Relaxed surfaces of LuVO4 (Cmcm)

Miller indices refer to the conventional cell with roughly a = 5.8 Å, b = 8.8 Å, c = 6.8 Å. A slab's termination, or an adsorbate's site, needn't be the most stable one. Unless it was free, the lattice is the bulk crystal's, which may come from another functional.

A (112) slab (8 Lu, 32 O and 8 V atoms), relaxed in r2SCAN with the first 24 atoms held:
48
Lattice="5.1736 0 0 -1.2478 11.8154 0 0 0 27.2612" pbc="T T F"
O 3.758 4.639 11.225
O -0.283 7.924 11.438
O 2.565 1.82 11.581
V 1.338 7.365 11.843
O 0.547 10.977 11.819
Lu 1.963 3.879 12.228
Lu 3.926 9.786 12.228
V 2.588 0.392 12.613
O 2.131 8.596 12.636
O 1.361 5.938 12.875
O 2.962 11.648 13.018
O 0.168 3.118 13.231
O 1.795 0.761 14.03
O 2.927 4.046 14.244
O -0.646 9.756 14.386
V 4.549 3.487 14.648
O 3.758 7.098 14.625
Lu 0 0 15.033
Lu 1.963 5.908 15.033
O 0.168 4.717 15.442
V -0.623 8.329 15.419
O 4.572 2.059 15.681
O 0.999 7.77 15.823
O 2.131 11.055 16.036
O 3.838 9.504 7.953
O 2.008 11.812 8.565
O 3.673 3.198 8.897
V 3.4 10.907 8.87
O -0.54 5.895 9.003
O 0.643 0.288 9.139
Lu 3.888 7.863 9.438
Lu 2.188 1.723 9.451
V 4.562 4.352 9.777
O 0.964 3.614 10.186
O 3.171 9.925 10.309
O 2.104 7.128 10.357
O 3.785 8.566 16.905
O 2.717 5.769 16.952
O 0.999 0.265 17.075
V 1.327 11.342 17.484
Lu -0.225 2.155 17.81
Lu 2.001 7.831 17.823
O 1.32 3.59 18.122
O 1.255 9.799 18.258
O 3.464 0.68 18.365
V 2.488 4.787 18.391
O 3.881 3.882 18.696
O 2.05 6.19 19.308

A (011) slab (8 Lu, 32 O and 8 V atoms), relaxed in r2SCAN with the first 16 atoms held:
48
Lattice="5.7639 0 0 0 11.0361 0 0 0 25.7499" pbc="T T F"
V 0 1.34 10.92
Lu 2.882 3.346 11.527
Lu 0 8.864 11.527
V 0 5.351 12.134
O 0 1.453 12.581
O 0 6.95 12.598
O 1.476 4.602 12.738
O 4.288 4.602 12.738
O 1.406 9.78 13.012
O 4.358 9.78 13.012
O 2.882 1.893 13.169
O 2.882 7.431 13.152
V 2.882 9.031 13.616
Lu 0 0 14.223
Lu 2.882 5.518 14.223
V 2.882 2.005 14.83
O 2.882 3.06 7.532
O 1.485 5.572 7.738
O 4.279 5.572 7.738
O 2.882 8.134 7.673
V 2.882 4.704 8.139
Lu 0 6.605 8.824
Lu 2.882 1.462 8.85
O 2.882 10.437 9.014
V 2.882 8.706 9.158
O 2.882 4.572 9.84
O 1.386 8.112 9.949
O 4.378 8.112 9.949
O 1.469 2.09 10.302
O 4.295 2.09 10.302
O 0 5.252 10.471
O 0 10.793 10.456
O 2.882 3.588 15.294
O 2.882 9.129 15.279
O 1.413 1.256 15.448
O 4.351 1.256 15.448
O 1.496 6.27 15.801
O 4.268 6.27 15.801
O 0 9.81 15.91
V 0 5.676 16.592
O 0 3.944 16.736
Lu 0 1.883 16.9
Lu 2.882 7.777 16.926
V 0 9.677 17.611
O 1.397 8.81 18.012
O 4.367 8.81 18.012
O 0 6.248 18.077
O 0 0.285 18.218

A (021) slab (12 Lu, 48 O and 12 V atoms), relaxed in r2SCAN with the first 30 atoms held:
72
Lattice="8.6439 0 0 3.8434 10.8681 0 0 0 26.1928" pbc="T T F"
O 8.25 3.196 11.066
O 10.171 8.63 11.066
Lu 4.695 4.453 11.271
Lu 6.617 9.887 11.271
O 7.863 0.276 11.476
O 9.785 5.71 11.476
O 5.505 2.676 12.369
O 6.442 5.326 12.369
O 7.427 8.11 12.369
O 8.364 10.76 12.369
O 3.327 4.937 12.914
O 5.249 10.371 12.914
V 8.482 0.057 13.006
V 10.403 5.491 13.006
Lu 7.469 3.472 13.096
Lu 9.391 8.906 13.096
V 4.535 1.453 13.187
V 6.456 6.887 13.187
O 2.967 2.008 13.279
O 4.889 7.442 13.279
O 8.496 1.618 13.824
O 9.433 4.269 13.824
O 10.417 7.052 13.824
O 11.355 9.703 13.824
O 5.153 1.235 14.717
O 7.075 6.669 14.717
Lu 1.599 2.491 14.922
Lu 3.52 7.926 14.922
O 6.688 3.748 15.126
O 8.61 9.182 15.126
O 3.597 1.869 7.966
O 3.819 8.594 8.291
Lu 5.608 1.402 8.681
O 8.776 4.341 8.667
O 9.724 7.341 8.703
O 7.806 1.663 8.763
O 6.081 7.105 8.757
O 10.201 10.281 8.818
V 4.678 7.574 9.354
V 2.918 1.897 9.516
V 7.77 3.263 9.486
O 6.018 3.49 9.501
Lu 10.409 5.499 9.498
V 9.468 8.797 9.53
Lu 12.322 10.426 9.499
O 7.852 9.184 9.664
O 1.743 0.643 9.842
O 3.839 6.073 9.992
O 2.792 3.538 10.09
O 4.278 1.302 10.312
O 4.885 8.849 10.579
O 3.331 3.53 15.614
O 0.094 0.209 15.881
O 5.424 8.84 16.103
O 4.377 6.306 16.2
O 2.63 0.867 16.351
O 9.008 3.195 16.529
Lu 4.538 1.953 16.694
V 7.391 3.581 16.663
Lu 6.45 6.88 16.695
O 10.841 8.888 16.691
V 9.09 9.116 16.706
V 5.298 10.482 16.677
V 3.537 4.805 16.838
O 6.659 2.098 17.375
O 2.135 5.274 17.436
O 9.054 10.716 17.429
Lu 7.408 0.108 17.511
O 7.135 5.037 17.49
O 8.084 8.038 17.526
O 4.397 3.785 17.901
O 4.619 10.51 18.227
